Relaxed structures from a DFT study of N,N'-diisopropylacetamidine adsorbed on α-cristobalite SiO2(101) with 4.9 single silanols per nm²

They can include metastable forms and reference structures, such as a clean host or a free molecule. Learned potentials proposed many of the starting structures, and made any amorphous part.

A slab (C8H34N2O64Si32), relaxed in r2SCAN+rVV10 with the first 40 atoms held:
140
Lattice="12.8567 0 0 -2.0524 12.6918 0 0 0 32" pbc="T T F"
H 7.08 2.814 5
H 3.353 5.987 5
H -0.375 9.16 5
H 8.755 12.333 5
H 1.73 0.184 5.474
H 10.859 3.357 5.474
H 7.132 6.53 5.474
H 3.405 9.703 5.474
O 5.86 1.102 6.332
O 2.133 4.275 6.332
O 11.262 7.448 6.332
O 7.535 10.621 6.332
Si 6.589 2.542 6.355
Si 2.862 5.715 6.355
Si -0.866 8.888 6.355
Si 8.264 12.061 6.355
Si 2.254 0.294 6.843
O 9.267 0.518 6.773
Si 11.383 3.467 6.843
O 5.539 3.691 6.773
Si 7.656 6.64 6.843
O 1.812 6.864 6.773
Si 3.929 9.813 6.843
O 10.941 10.037 6.773
O 0 2.816 6.898
O 9.129 5.989 6.898
O 5.402 9.162 6.898
O 1.675 12.335 6.898
Si 5.232 0.017 7.345
O 2.383 1.84 7.29
Si 1.505 3.19 7.345
O 11.512 5.013 7.29
Si 10.634 6.363 7.345
O 7.785 8.186 7.29
Si 6.907 9.536 7.345
O 4.058 11.358 7.29
O 7.806 2.577 7.414
O 4.078 5.75 7.414
O 0.351 8.923 7.414
O 9.48 12.096 7.414
Si 5.373 4.893 7.845
Si 9.104 1.723 7.855
O 10.411 2.67 7.864
O 6.681 5.843 7.865
Si 1.651 8.064 7.853
O 2.952 9.021 7.863
Si 10.778 11.238 7.859
O -0.773 12.189 7.865
O 5.231 0.636 8.838
O 1.566 3.804 8.828
O 10.688 6.983 8.832
O 6.941 10.177 8.824
O 5.132 4.322 9.334
O 1.469 7.483 9.348
O 8.888 1.206 9.373
O 10.564 10.694 9.369
O 9.227 5.295 10.214
O 5.473 8.493 10.204
Si 4.579 0.405 10.296
O 0.09 2.15 10.263
Si 0.892 3.562 10.265
Si 10.032 6.703 10.273
Si 6.266 9.904 10.257
O 1.728 11.687 10.3
O -0.122 4.782 10.541
O 9.004 7.911 10.589
O 5.254 11.11 10.607
O 3.584 1.624 10.652
Si 5.654 4.521 10.848
Si 9.366 1.373 10.911
Si 1.932 7.689 10.886
Si 11.028 10.865 10.915
O 7.12 3.865 10.994
O 10.842 0.759 11.097
O 3.413 7.09 11.135
O -0.357 10.244 11.125
O 5.804 6.084 11.236
Si 4.962 7.458 11.349
O 2.03 9.255 11.265
O 5.758 0.396 11.404
Si 12.384 1.134 11.398
O 9.463 2.921 11.401
O 2.031 3.573 11.409
Si 8.629 4.308 11.35
O 11.168 6.686 11.421
O 7.421 9.883 11.39
Si 1.184 10.625 11.403
O -1.738 12.417 11.36
Si 8.743 9.018 11.738
O 8.337 0.546 11.846
Si 3.376 2.758 11.799
O 4.635 3.769 11.843
Si -0.34 5.835 11.754
O 0.89 6.895 11.828
Si 5.024 12.226 11.758
O 9.991 10.04 11.853
O 8.714 5.174 12.726
O 5.204 8.154 12.809
O -0.236 1.791 12.869
O 1.315 11.244 12.898
H -0.268 2.756 12.958
O -0.473 4.955 13.094
H 8.624 7.284 13.107
H 6.123 8.143 13.113
O 8.407 8.23 13.132
H 4.935 10.552 13.233
H 2.195 11.496 13.2
O 4.74 11.495 13.184
O 3.25 2.118 13.279
H 2.466 1.587 13.451
H 8.836 4.791 13.616
H -0.89 8.059 13.585
H 11.936 5.326 13.935
H 8.474 2.396 14.012
H 10.713 3.519 13.968
H 9.786 1.259 14.303
H 10.514 8.544 14.457
C -1.277 8.341 14.566
C 9.268 2.128 14.71
H 0.913 6.668 14.785
C 10.252 3.265 14.924
H -0.776 9.265 14.861
N 11.203 5.985 15.206
N 9.475 4.452 15.351
H 11.884 2.02 15.546
C -1.009 7.246 15.593
H 8.808 1.831 15.658
C 10.056 5.667 15.676
C 0.486 6.985 15.738
C 11.337 2.885 15.922
H 8.694 4.215 15.947
H 12.046 3.699 16.069
H 0.997 7.896 16.055
H 9.215 7.569 16.223
H 0.679 6.204 16.475
H 8.176 6.188 16.587
C 9.209 6.536 16.567
H 11.463 7.578 16.565
H 10.893 2.622 16.886
H 9.593 6.519 17.589

A slab (C8H34N2O64Si32), relaxed in r2SCAN+rVV10 with the first 40 atoms held:
140
Lattice="12.8567 0 0 -2.0524 12.6918 0 0 0 32" pbc="T T F"
H 7.08 2.814 5
H 3.353 5.987 5
H -0.375 9.16 5
H 8.755 12.333 5
H 1.73 0.184 5.474
H 10.859 3.357 5.474
H 7.132 6.53 5.474
H 3.405 9.703 5.474
O 5.86 1.102 6.332
O 2.133 4.275 6.332
O 11.262 7.448 6.332
O 7.535 10.621 6.332
Si 6.589 2.542 6.355
Si 2.862 5.715 6.355
Si -0.866 8.888 6.355
Si 8.264 12.061 6.355
Si 2.254 0.294 6.843
O 9.267 0.518 6.773
Si 11.383 3.467 6.843
O 5.539 3.691 6.773
Si 7.656 6.64 6.843
O 1.812 6.864 6.773
Si 3.929 9.813 6.843
O 10.941 10.037 6.773
O 0 2.816 6.898
O 9.129 5.989 6.898
O 5.402 9.162 6.898
O 1.675 12.335 6.898
Si 5.232 0.017 7.345
O 2.383 1.84 7.29
Si 1.505 3.19 7.345
O 11.512 5.013 7.29
Si 10.634 6.363 7.345
O 7.785 8.186 7.29
Si 6.907 9.536 7.345
O 4.058 11.358 7.29
O 7.806 2.577 7.414
O 4.078 5.75 7.414
O 0.351 8.923 7.414
O 9.48 12.096 7.414
Si 5.373 4.893 7.844
Si 9.104 1.722 7.855
O 10.411 2.67 7.865
O 6.681 5.842 7.866
Si 1.651 8.065 7.851
O 2.953 9.021 7.863
Si 10.778 11.238 7.858
O -0.773 12.19 7.865
O 5.239 0.637 8.836
O 1.545 3.808 8.831
O 10.692 6.986 8.829
O 6.953 10.168 8.829
O 5.125 4.319 9.33
O 1.471 7.48 9.343
O 8.888 1.193 9.368
O 10.57 10.689 9.365
O 9.257 5.275 10.208
O 5.504 8.467 10.202
Si 4.596 0.387 10.294
O 0.112 2.129 10.27
Si 0.903 3.548 10.283
Si 10.043 6.693 10.272
Si 6.289 9.882 10.266
O 1.756 11.664 10.285
O -0.124 4.742 10.62
O 9.003 7.887 10.599
O 5.271 11.08 10.623
O 3.591 1.594 10.659
Si 5.67 4.5 10.839
Si 9.379 1.351 10.903
O 7.137 3.841 10.949
Si 1.953 7.676 10.876
Si 11.048 10.851 10.906
O 10.856 0.734 11.075
O 3.433 7.071 11.107
O -0.335 10.231 11.104
O 5.824 6.059 11.242
Si 8.641 4.283 11.329
Si 4.981 7.433 11.342
O 2.054 9.239 11.266
O 5.778 0.379 11.398
Si 12.394 1.111 11.395
O 9.477 2.897 11.392
O 2.058 3.555 11.41
O 11.185 6.694 11.412
O 7.439 9.855 11.407
Si 1.206 10.608 11.392
O -1.72 12.399 11.363
Si 8.769 8.999 11.75
O 8.356 0.523 11.845
Si 3.399 2.734 11.803
O 4.663 3.739 11.84
Si -0.333 5.848 11.789
O 0.92 6.878 11.819
O 10.017 10.021 11.845
Si 5.04 12.208 11.762
O 8.708 5.137 12.711
O 5.205 8.128 12.806
O -0.247 1.757 12.874
O 1.33 11.24 12.882
H -0.281 2.719 12.975
H 8.701 7.277 13.133
H 6.117 8.107 13.127
O -0.493 5.05 13.177
O 8.484 8.222 13.161
H 2.214 11.463 13.196
O 4.745 11.489 13.192
O 3.281 2.1 13.285
H 4.949 10.549 13.252
H 2.54 1.509 13.446
H 11.491 8.181 13.488
H 8.774 4.72 13.593
H 11.838 5.448 13.944
H 8.664 2.195 14.014
H 10.743 3.589 13.977
H 0.143 7.598 14.215
H 10.107 1.236 14.335
C -0.783 8.143 14.408
C 9.477 2.035 14.724
H -0.518 9.167 14.676
C 10.305 3.292 14.931
N 10.884 6.131 15.161
N 9.379 4.373 15.328
C 11.289 7.492 15.536
H 12.079 2.281 15.597
C 9.774 5.67 15.608
H 9.047 1.695 15.671
H 10.408 8.115 15.733
H 8.431 7.33 15.818
C 11.417 3.074 15.948
H 8.62 4.051 15.91
H 12.008 3.978 16.091
C 8.755 6.46 16.391
H 7.878 5.86 16.627
H 0.166 6.803 16.617
C -0.719 7.415 16.804
H 10.996 2.769 16.91
H -0.39 8.411 17.105
H 9.185 6.826 17.324
H 11.586 6.966 17.633

A slab (C8H34N2O64Si32), relaxed in r2SCAN+rVV10 with the first 40 atoms held:
140
Lattice="12.8567 0 0 -2.0524 12.6918 0 0 0 32" pbc="T T F"
H 7.08 2.814 5
H 3.353 5.987 5
H -0.375 9.16 5
H 8.755 12.333 5
H 1.73 0.184 5.474
H 10.859 3.357 5.474
H 7.132 6.53 5.474
H 3.405 9.703 5.474
O 5.86 1.102 6.332
O 2.133 4.275 6.332
O 11.262 7.448 6.332
O 7.535 10.621 6.332
Si 6.589 2.542 6.355
Si 2.862 5.715 6.355
Si -0.866 8.888 6.355
Si 8.264 12.061 6.355
Si 2.254 0.294 6.843
O 9.267 0.518 6.773
Si 11.383 3.467 6.843
O 5.539 3.691 6.773
Si 7.656 6.64 6.843
O 1.812 6.864 6.773
Si 3.929 9.813 6.843
O 10.941 10.037 6.773
O 0 2.816 6.898
O 9.129 5.989 6.898
O 5.402 9.162 6.898
O 1.675 12.335 6.898
Si 5.232 0.017 7.345
O 2.383 1.84 7.29
Si 1.505 3.19 7.345
O 11.512 5.013 7.29
Si 10.634 6.363 7.345
O 7.785 8.186 7.29
Si 6.907 9.536 7.345
O 4.058 11.358 7.29
O 7.806 2.577 7.414
O 4.078 5.75 7.414
O 0.351 8.923 7.414
O 9.48 12.096 7.414
Si 9.105 1.718 7.843
O 10.406 2.675 7.865
Si 5.379 4.892 7.858
O 6.68 5.847 7.864
Si 1.651 8.066 7.853
O 2.954 9.02 7.864
Si 10.779 11.238 7.85
O -0.774 12.193 7.863
O 5.271 0.657 8.824
O 1.506 3.838 8.824
O 10.632 6.977 8.835
O 6.936 10.192 8.818
O 8.906 1.096 9.317
O 10.586 10.662 9.347
O 5.197 4.331 9.365
O 1.46 7.514 9.36
O 5.538 8.475 10.207
O 1.73 11.695 10.213
Si 4.583 0.41 10.256
O 0.043 2.218 10.271
Si 0.845 3.627 10.281
Si 10.003 6.778 10.306
Si 6.273 9.918 10.255
O 9.207 5.375 10.385
O 3.577 1.625 10.583
O -0.14 4.853 10.634
O 9 8.01 10.615
O 5.204 11.082 10.603
Si 9.391 1.322 10.841
Si 5.679 4.514 10.905
Si 1.955 7.73 10.888
Si 11.067 10.902 10.874
O 10.857 0.698 11.092
O 3.432 7.124 11.101
O -0.325 10.27 11.121
O 9.505 2.884 11.191
O 7.142 3.892 11.151
O -1.648 12.472 11.215
O 5.785 6.079 11.308
O 2.07 9.298 11.272
O 5.731 0.393 11.401
Si 12.387 1.134 11.366
O 2.03 3.611 11.384
O 11.19 6.842 11.398
Si 4.978 7.475 11.36
O 7.422 9.979 11.391
Si 1.215 10.663 11.357
Si 8.695 4.262 11.454
Si 3.342 2.739 11.738
Si 5.014 12.233 11.725
O 8.332 0.538 11.784
O 4.617 3.73 11.848
Si -0.354 5.976 11.796
Si 8.757 9.136 11.754
O 10.011 10.152 11.843
O 0.932 6.953 11.862
O 5.18 8.221 12.8
O 1.413 11.386 12.812
O 12.52 1.753 12.859
O 9.001 4.802 12.94
H 0.526 2.079 13.14
H 3.183 1.041 13.185
O 3.032 1.994 13.152
H 6.064 8.138 13.186
O 8.412 8.44 13.184
H 2.3 11.324 13.188
O 4.758 11.54 13.187
O -0.563 5.311 13.253
H 5.003 10.608 13.259
H 11.409 4.964 13.422
H 8.869 7.624 13.413
H 9.86 2.174 13.694
H 8.514 4.34 13.73
H 6.824 6.053 13.692
H 7.77 12.368 13.699
H 5.135 2.393 14.427
H 11.292 0.287 14.46
C 10.21 0.233 14.554
H 7.823 0.55 14.576
C 9.623 1.637 14.62
N 8.171 1.483 14.733
N 7.538 3.709 14.841
C 6.842 6.049 14.781
H 5.812 0.833 14.919
C 7.236 2.445 14.88
H 5.53 4.384 15.001
C 5.845 1.907 15.096
H 7.833 6.371 15.112
H 6.108 6.767 15.151
C 6.54 4.664 15.33
H 7.914 12.378 15.469
H 11.292 2.496 15.652
C 10.213 2.411 15.792
H 9.788 3.41 15.866
H 5.508 2.089 16.117
H 10.024 1.881 16.728
C 6.568 4.708 16.859
H 7.554 5.034 17.197
H 5.822 5.409 17.24
H 6.372 3.729 17.299

A slab (C8H34N2O64Si32), relaxed in r2SCAN+rVV10 with the first 40 atoms held:
140
Lattice="12.8567 0 0 -2.0524 12.6918 0 0 0 32" pbc="T T F"
H 7.08 2.814 5
H 3.353 5.987 5
H -0.375 9.16 5
H 8.755 12.333 5
H 1.73 0.184 5.474
H 10.859 3.357 5.474
H 7.132 6.53 5.474
H 3.405 9.703 5.474
O 5.86 1.102 6.332
O 2.133 4.275 6.332
O 11.262 7.448 6.332
O 7.535 10.621 6.332
Si 6.589 2.542 6.355
Si 2.862 5.715 6.355
Si -0.866 8.888 6.355
Si 8.264 12.061 6.355
Si 2.254 0.294 6.843
O 9.267 0.518 6.773
Si 11.383 3.467 6.843
O 5.539 3.691 6.773
Si 7.656 6.64 6.843
O 1.812 6.864 6.773
Si 3.929 9.813 6.843
O 10.941 10.037 6.773
O 0 2.816 6.898
O 9.129 5.989 6.898
O 5.402 9.162 6.898
O 1.675 12.335 6.898
Si 5.232 0.017 7.345
O 2.383 1.84 7.29
Si 1.505 3.19 7.345
O 11.512 5.013 7.29
Si 10.634 6.363 7.345
O 7.785 8.186 7.29
Si 6.907 9.536 7.345
O 4.058 11.358 7.29
O 7.806 2.577 7.414
O 4.078 5.75 7.414
O 0.351 8.923 7.414
O 9.48 12.096 7.414
Si 1.651 8.066 7.849
Si 9.102 1.718 7.85
O 10.408 2.669 7.866
Si 5.381 4.893 7.85
O 6.68 5.851 7.863
O 2.953 9.021 7.864
Si 10.779 11.238 7.857
O -0.774 12.192 7.864
O 5.232 0.649 8.83
O 1.524 3.818 8.833
O 10.66 7.007 8.82
O 6.944 10.183 8.821
O 8.864 1.148 9.342
O 1.465 7.485 9.345
O 5.214 4.317 9.35
O 10.585 10.675 9.36
O 9.264 5.287 10.23
O 5.495 8.5 10.211
Si 4.598 0.397 10.29
O 0.111 2.124 10.259
Si 0.883 3.55 10.287
Si 10.018 6.722 10.266
Si 6.279 9.918 10.259
O 1.775 11.664 10.284
O -0.168 4.723 10.648
O 8.974 7.903 10.622
O 5.255 11.112 10.609
O 3.577 1.593 10.662
Si 9.396 1.31 10.861
Si 5.71 4.53 10.878
Si 1.952 7.677 10.875
Si 11.063 10.846 10.901
O 10.866 0.667 10.99
O 7.179 3.915 11.128
O 3.436 7.08 11.104
O -0.317 10.234 11.113
O 9.543 2.866 11.28
O 5.824 6.096 11.256
O 2.054 9.234 11.284
O -1.688 12.398 11.336
O 5.785 0.425 11.387
Si 12.383 1.084 11.362
O 2.054 3.575 11.404
Si 8.733 4.261 11.374
O 11.191 6.747 11.375
Si 4.979 7.466 11.351
O 7.437 9.914 11.388
Si 1.222 10.615 11.397
O 8.373 0.524 11.839
Si 3.397 2.751 11.785
O 4.653 3.765 11.828
Si -0.36 5.871 11.781
O 0.934 6.849 11.817
Si 8.749 9.041 11.753
O 10.027 10.027 11.837
Si 5.035 12.237 11.756
O 12.555 1.707 12.848
O 8.967 4.952 12.833
O 5.187 8.156 12.817
O 1.38 11.27 12.877
H 12.387 2.642 13.011
H 9.874 4.92 13.171
O -0.657 5.164 13.201
H 6.094 8.128 13.154
O 8.384 8.334 13.176
H 2.283 11.395 13.196
O 4.685 11.517 13.172
O 3.279 2.122 13.279
H 3.006 5.916 13.287
H 8.769 7.468 13.348
H 5.005 10.617 13.299
H 2.76 1.315 13.358
H -0.628 7.928 13.707
H -0.177 5.527 14.026
H 1.828 7.741 14.103
H 3.833 4.728 14.309
C 3.177 5.597 14.315
H -0.012 9.353 14.533
C -0.174 8.279 14.635
H 3.694 6.413 14.821
C 1.139 7.569 14.941
C 1.866 5.298 14.986
H 2.412 3.355 15.125
N 0.886 6.14 15.141
H 11.845 3.713 15.165
H -0.313 2.09 15.303
N 1.718 4.026 15.42
H -0.886 8.108 15.446
C 12.329 3.013 15.844
H 1.952 9.229 16.077
C 1.76 8.161 16.206
C 0.746 3.609 16.429
H 2.702 7.672 16.459
H 11.628 2.779 16.647
H 1.739 1.727 16.823
H 0.486 4.524 16.968
H 1.077 8.031 17.048
C 1.43 2.624 17.368
H 2.312 3.067 17.832
H 0.744 2.31 18.154

The free adsorbate (C8H18N2), relaxed in r2SCAN+rVV10:
28
C8H18N2
C -1.581 1.226 1.242
C -0.718 0.309 0.406
N 0.433 0.585 -0.081
C 0.996 1.909 0.094
C 0.726 2.749 -1.154
C 2.495 1.769 0.336
N -1.285 -0.914 0.149
C -0.549 -1.991 -0.498
C -1.541 -3.022 -1.011
C 0.487 -2.611 0.435
H -1.083 1.468 2.182
H -1.766 2.164 0.72
H -2.544 0.771 1.47
H 0.563 2.434 0.959
H -0.346 2.869 -1.321
H 1.175 3.74 -1.065
H 1.148 2.251 -2.029
H 2.966 2.747 0.458
H 2.687 1.176 1.231
H 2.958 1.259 -0.511
H -2.056 -1.187 0.735
H -0.024 -1.529 -1.338
H -1.02 -3.832 -1.521
H -2.103 -3.463 -0.182
H -2.251 -2.573 -1.706
H 1.071 -3.371 -0.088
H 1.167 -1.844 0.801
H -0.005 -3.089 1.287
